Relaxed structures from a DFT study of a free-standing 0.55 nm diameter [110] nanowire of Ag (Fm-3m); 4 atoms per repeat

They can include metastable forms, forms that only their symmetry keeps from distorting, and reference structures, such as a clean host or a free molecule. Many lattices were held, and may come from another functional.

A wire (4 Ag atoms), relaxed in PBEsol:
4
Lattice="2.9027 0 0 0 15.1 0 0 -7.55 13.077" pbc="T F F"
Ag 0 4.646 5.304
Ag 1.451 2.314 5.506
Ag 1.451 5.236 7.571
Ag 0 2.904 7.773

A wire (4 Ag atoms), relaxed in r2SCAN:
4
Lattice="2.9027 0 0 0 15.1 0 0 -7.55 13.077" pbc="T F F"
Ag 0 4.739 5.171
Ag 1.451 2.38 5.556
Ag 1.451 5.17 7.521
Ag 0 2.811 7.906
